Relaxed structures from a DFT study of atomic I adsorbed on Al-terminated θ-CuAl2(001) precovered with 10.9 F per nm²

They can include metastable forms and reference structures, such as a clean host or a free molecule. Learned potentials proposed many of the starting structures, and made any amorphous part.

A slab (Al64Cu24F16I), relaxed in rev-vdW-DF2 with the first 48 atoms held:
105
Lattice="12.0884 0 0 0 12.0884 0 0 0 22.5" pbc="T T F"
Al 3.979 0.957 6
Al 10.023 0.957 6
Al 0.957 2.065 6
Al 7.001 2.065 6
Al 5.088 3.979 6
Al 11.132 3.979 6
Al 2.065 5.088 6
Al 8.11 5.088 6
Al 3.979 7.001 6
Al 10.023 7.001 6
Al 0.957 8.11 6
Al 7.001 8.11 6
Al 5.088 10.023 6
Al 11.132 10.023 6
Al 2.065 11.132 6
Al 8.11 11.132 6
Cu 0 0 7.218
Cu 6.044 0 7.218
Cu 3.022 3.022 7.218
Cu 9.066 3.022 7.218
Cu 0 6.044 7.218
Cu 6.044 6.044 7.218
Cu 3.022 9.066 7.218
Cu 9.066 9.066 7.218
Al 2.065 0.957 8.435
Al 8.11 0.957 8.435
Al 5.088 2.065 8.435
Al 11.132 2.065 8.435
Al 0.957 3.979 8.435
Al 7.001 3.979 8.435
Al 3.979 5.088 8.435
Al 10.023 5.088 8.435
Al 2.065 7.001 8.435
Al 8.11 7.001 8.435
Al 5.088 8.11 8.435
Al 11.132 8.11 8.435
Al 0.957 10.023 8.435
Al 7.001 10.023 8.435
Al 3.979 11.132 8.435
Al 10.023 11.132 8.435
Cu 0 0 9.653
Cu 6.044 0 9.653
Cu 3.022 3.022 9.653
Cu 9.066 3.022 9.653
Cu 0 6.044 9.653
Cu 6.044 6.044 9.653
Cu 3.022 9.066 9.653
Cu 9.066 9.066 9.653
Al 11.239 3.821 10.642
Al 2.155 5.178 10.675
Al 5.156 10.016 10.715
Al 2.13 11.176 10.734
Al 8.095 5.128 10.798
Al 10.057 7.029 10.835
Al 7.056 8.025 10.847
Al 11.183 9.984 10.754
Al 8.238 11.229 10.773
Al 6.988 2.07 10.866
Al 5.064 3.997 10.921
Al 3.995 7.036 10.859
Al 1.022 8.11 10.867
Al 4.062 1.042 11.006
Al 10.119 1.031 11.019
Al 1.022 1.911 10.985
Cu 0.07 6.086 11.979
Cu 9.158 8.99 12.033
Cu 6.138 0.02 12.072
Cu 8.972 3.033 12.147
Cu 2.952 3.093 12.115
Cu 3.101 9.126 12.053
Cu 5.951 6.051 12.22
Cu 0.021 11.931 12.229
Al 10.078 5.082 12.738
Al 0.867 4.045 12.81
Al 7.049 9.896 12.846
Al 5.095 8.216 13.1
Al 7.043 4.101 13.222
Al 3.671 5.225 13.3
Al 10.345 10.618 13.31
Al 1.822 10.695 13.392
Al 4.489 10.867 13.42
Al 1.22 7.677 13.545
Al 2.741 1.166 13.673
Al 8.84 1.345 13.817
Al 11.892 1.477 13.928
Al 10.004 7.864 14.035
F 6.046 2.932 14.147
F 9.12 11.664 14.144
Al 5.783 1.112 14.214
F 12.054 3.286 14.198
F 2.466 6.563 14.176
F 9.87 5.975 14.275
Al 6.877 6.745 14.469
F 1.385 9.282 14.523
F 11.76 7.515 14.567
F 4.104 1.597 14.84
F 4.192 4.755 14.835
F 7.396 5.056 14.848
F 10.399 9.543 14.819
F 10.37 1.548 14.928
F 7.458 1.181 15.03
F 1.314 1.349 14.951
F 8.377 7.679 14.963
F 5.316 11.567 15.012
I 5.274 7.658 16.265

A slab (Al64Cu24F16I), relaxed in rev-vdW-DF2 with the first 48 atoms held:
105
Lattice="12.0884 0 0 0 12.0884 0 0 0 22.5" pbc="T T F"
Al 3.979 0.957 6
Al 10.023 0.957 6
Al 0.957 2.065 6
Al 7.001 2.065 6
Al 5.088 3.979 6
Al 11.132 3.979 6
Al 2.065 5.088 6
Al 8.11 5.088 6
Al 3.979 7.001 6
Al 10.023 7.001 6
Al 0.957 8.11 6
Al 7.001 8.11 6
Al 5.088 10.023 6
Al 11.132 10.023 6
Al 2.065 11.132 6
Al 8.11 11.132 6
Cu 0 0 7.218
Cu 6.044 0 7.218
Cu 3.022 3.022 7.218
Cu 9.066 3.022 7.218
Cu 0 6.044 7.218
Cu 6.044 6.044 7.218
Cu 3.022 9.066 7.218
Cu 9.066 9.066 7.218
Al 2.065 0.957 8.435
Al 8.11 0.957 8.435
Al 5.088 2.065 8.435
Al 11.132 2.065 8.435
Al 0.957 3.979 8.435
Al 7.001 3.979 8.435
Al 3.979 5.088 8.435
Al 10.023 5.088 8.435
Al 2.065 7.001 8.435
Al 8.11 7.001 8.435
Al 5.088 8.11 8.435
Al 11.132 8.11 8.435
Al 0.957 10.023 8.435
Al 7.001 10.023 8.435
Al 3.979 11.132 8.435
Al 10.023 11.132 8.435
Cu 0 0 9.653
Cu 6.044 0 9.653
Cu 3.022 3.022 9.653
Cu 9.066 3.022 9.653
Cu 0 6.044 9.653
Cu 6.044 6.044 9.653
Cu 3.022 9.066 9.653
Cu 9.066 9.066 9.653
Al 6.979 2.086 10.737
Al 5.032 3.992 10.728
Al 11.255 9.882 10.705
Al 5.209 9.955 10.739
Al 3.997 1.028 10.841
Al 11.137 3.903 10.766
Al 2.026 5.111 10.848
Al 8.079 5.112 10.815
Al 3.915 6.992 10.763
Al 9.983 7.01 10.83
Al 2.146 11.148 10.783
Al 8.212 11.134 10.796
Al 0.998 1.993 10.879
Al 10.111 1.002 11.002
Al 7.082 7.986 10.972
Al 1.117 7.981 11.111
Cu 6.268 0.009 12.1
Cu 8.94 3.025 12.119
Cu 3.022 3.13 12.121
Cu 11.898 6.006 12.137
Cu 5.755 6.073 12.106
Cu 9.062 9.042 12.095
Cu 3.196 9.072 12.068
Cu 0.132 11.961 12.056
Al 4.127 11.302 12.839
Al 6.606 3.928 12.899
Al 0.766 3.853 12.987
Al 9.914 5.075 13.139
Al 10.462 10.822 13.102
Al 4.663 1.944 13.5
Al 3.899 5.037 13.452
Al 7.32 1.544 13.574
Al 11.349 7.916 13.63
Al 5.292 8.05 13.564
Al 7.609 10.534 13.572
Al 1.803 11.159 13.748
Al 0.368 1.462 13.832
F 8.626 6.043 13.988
F 2.652 6.257 14.028
F 5.915 9.733 14.016
Al 8.432 7.869 14.147
Al 2.404 8.095 14.103
F 11.362 9.693 14.238
F 9.237 11.516 14.216
Al 9.792 2.559 14.268
F 6.726 7.47 14.653
F 0.736 7.664 14.727
F 10.082 4.181 14.916
F 1.937 9.784 14.914
F 1.362 0.418 14.968
F 4.413 4.592 15.008
F 10.08 7.683 14.969
F 4.05 8.079 14.959
F 8.136 9.465 15.041
F 11.024 1.541 15.053
F 8.369 1.844 15.113
I 4.895 1.126 15.979

A slab (Al64Cu24F16I), relaxed in rev-vdW-DF2 with the first 48 atoms held:
105
Lattice="12.0884 0 0 0 12.0884 0 0 0 22.5" pbc="T T F"
Al 3.979 0.957 6
Al 10.023 0.957 6
Al 0.957 2.065 6
Al 7.001 2.065 6
Al 5.088 3.979 6
Al 11.132 3.979 6
Al 2.065 5.088 6
Al 8.11 5.088 6
Al 3.979 7.001 6
Al 10.023 7.001 6
Al 0.957 8.11 6
Al 7.001 8.11 6
Al 5.088 10.023 6
Al 11.132 10.023 6
Al 2.065 11.132 6
Al 8.11 11.132 6
Cu 0 0 7.218
Cu 6.044 0 7.218
Cu 3.022 3.022 7.218
Cu 9.066 3.022 7.218
Cu 0 6.044 7.218
Cu 6.044 6.044 7.218
Cu 3.022 9.066 7.218
Cu 9.066 9.066 7.218
Al 2.065 0.957 8.435
Al 8.11 0.957 8.435
Al 5.088 2.065 8.435
Al 11.132 2.065 8.435
Al 0.957 3.979 8.435
Al 7.001 3.979 8.435
Al 3.979 5.088 8.435
Al 10.023 5.088 8.435
Al 2.065 7.001 8.435
Al 8.11 7.001 8.435
Al 5.088 8.11 8.435
Al 11.132 8.11 8.435
Al 0.957 10.023 8.435
Al 7.001 10.023 8.435
Al 3.979 11.132 8.435
Al 10.023 11.132 8.435
Cu 0 0 9.653
Cu 6.044 0 9.653
Cu 3.022 3.022 9.653
Cu 9.066 3.022 9.653
Cu 0 6.044 9.653
Cu 6.044 6.044 9.653
Cu 3.022 9.066 9.653
Cu 9.066 9.066 9.653
Al 8.177 5.16 10.717
Al 5.2 9.918 10.739
Al 11.221 9.931 10.703
Al 2.111 11.186 10.704
Al 4.004 1.027 10.805
Al 5.127 3.939 10.809
Al 11.11 3.96 10.807
Al 2.087 5.158 10.763
Al 10.033 7.016 10.815
Al 8.186 11.11 10.845
Al 10.046 0.922 10.86
Al 0.99 2.038 10.881
Al 7.056 2.007 10.903
Al 4.004 7.098 10.93
Al 1.02 8.002 10.994
Al 7.096 8.012 10.958
Cu 3.072 3.094 12.141
Cu 5.959 6.048 12.068
Cu 11.893 6.024 12.13
Cu 9.133 8.966 12.093
Cu 2.95 9.17 12.058
Cu 0.092 12.043 12.074
Cu 9.123 2.936 12.201
Cu 6.23 12.079 12.225
Al 4.03 11.302 12.795
Al 0.885 3.925 12.935
Al 7.047 4.02 12.88
Al 3.844 5.17 13.141
Al 10.44 10.8 13.12
Al 11.283 1.987 13.182
Al 7.09 9.992 13.193
Al 4.984 1.911 13.319
Al 8.154 0.992 13.492
Al 10.221 4.77 13.53
Al 1.63 10.777 13.478
Al 2.267 1.294 13.713
Al 11.298 7.89 13.659
F 8.789 5.916 13.924
F 2.52 6.215 13.905
F 5.715 9.022 13.924
F 6.003 3.19 14.137
Al 8.483 7.718 14.148
Al 2.352 8.068 14.121
Al 5.41 7.209 14.17
F 9.403 11.817 14.171
F 11.33 9.692 14.284
F 0.688 7.64 14.743
F 3.9 1.634 14.752
F 4.742 5.561 14.764
F 7.979 9.443 14.766
F 10.055 7.681 15.042
F 1.909 9.748 14.962
F 7.636 1.369 15.05
F 6.973 7.165 15.094
F 3.908 7.902 15.069
F 10.597 4.49 15.153
I 0.556 1.37 15.807

A slab (Al64Cu24F16), relaxed in rev-vdW-DF2 with the first 48 atoms held:
104
Lattice="12.0884 0 0 0 12.0884 0 0 0 22.5" pbc="T T F"
Al 3.979 0.957 6
Al 10.023 0.957 6
Al 0.957 2.065 6
Al 7.001 2.065 6
Al 5.088 3.979 6
Al 11.132 3.979 6
Al 2.065 5.088 6
Al 8.11 5.088 6
Al 3.979 7.001 6
Al 10.023 7.001 6
Al 0.957 8.11 6
Al 7.001 8.11 6
Al 5.088 10.023 6
Al 11.132 10.023 6
Al 2.065 11.132 6
Al 8.11 11.132 6
Cu 0 0 7.218
Cu 6.044 0 7.218
Cu 3.022 3.022 7.218
Cu 9.066 3.022 7.218
Cu 0 6.044 7.218
Cu 6.044 6.044 7.218
Cu 3.022 9.066 7.218
Cu 9.066 9.066 7.218
Al 2.065 0.957 8.435
Al 8.11 0.957 8.435
Al 5.088 2.065 8.435
Al 11.132 2.065 8.435
Al 0.957 3.979 8.435
Al 7.001 3.979 8.435
Al 3.979 5.088 8.435
Al 10.023 5.088 8.435
Al 2.065 7.001 8.435
Al 8.11 7.001 8.435
Al 5.088 8.11 8.435
Al 11.132 8.11 8.435
Al 0.957 10.023 8.435
Al 7.001 10.023 8.435
Al 3.979 11.132 8.435
Al 10.023 11.132 8.435
Cu 0 0 9.653
Cu 6.044 0 9.653
Cu 3.022 3.022 9.653
Cu 9.066 3.022 9.653
Cu 0 6.044 9.653
Cu 6.044 6.044 9.653
Cu 3.022 9.066 9.653
Cu 9.066 9.066 9.653
Al 11.224 3.843 10.66
Al 2.143 5.175 10.669
Al 5.143 10.039 10.747
Al 2.137 11.195 10.72
Al 8.086 5.118 10.801
Al 3.951 7.049 10.804
Al 10.057 6.981 10.785
Al 7.026 8.039 10.808
Al 11.166 9.96 10.758
Al 8.248 11.243 10.757
Al 7.008 2.079 10.883
Al 5.067 3.964 10.893
Al 1.028 8.135 10.867
Al 10.116 1.042 11.031
Al 4.071 1.062 11.014
Al 1.018 1.936 10.983
Cu 0.083 6.152 12.001
Cu 6.166 0.051 12.079
Cu 2.957 3.142 12.12
Cu 5.843 6.034 12.094
Cu 9.114 8.807 12.133
Cu 3.1 9.156 12.059
Cu 8.982 3.073 12.162
Cu 0.007 11.939 12.198
Al 0.879 4.097 12.819
Al 10.109 5.109 12.786
Al 7.065 9.952 12.849
Al 5.107 8.208 13.051
Al 7.057 4.244 13.232
Al 10.331 10.598 13.244
Al 3.771 5.213 13.371
Al 1.816 10.753 13.377
Al 4.466 10.953 13.402
Al 7.51 7.218 13.632
Al 1.345 7.723 13.553
Al 2.806 1.231 13.672
Al 8.903 1.343 13.806
Al 11.948 1.489 13.903
Al 10.248 7.844 14.143
F 9.161 11.65 14.145
Al 5.854 1.197 14.202
F 6.182 3.041 14.23
F 12.084 3.299 14.198
F 2.566 6.586 14.189
F 10.074 5.952 14.379
F 7.481 5.507 14.515
F 1.448 9.354 14.532
F 11.962 7.502 14.698
F 4.182 1.698 14.818
F 10.607 9.582 14.759
F 1.373 1.379 14.937
F 10.433 1.532 14.916
F 4.292 4.839 14.93
F 7.522 1.195 15.024
F 5.337 11.638 14.985
F 8.628 7.79 15.052
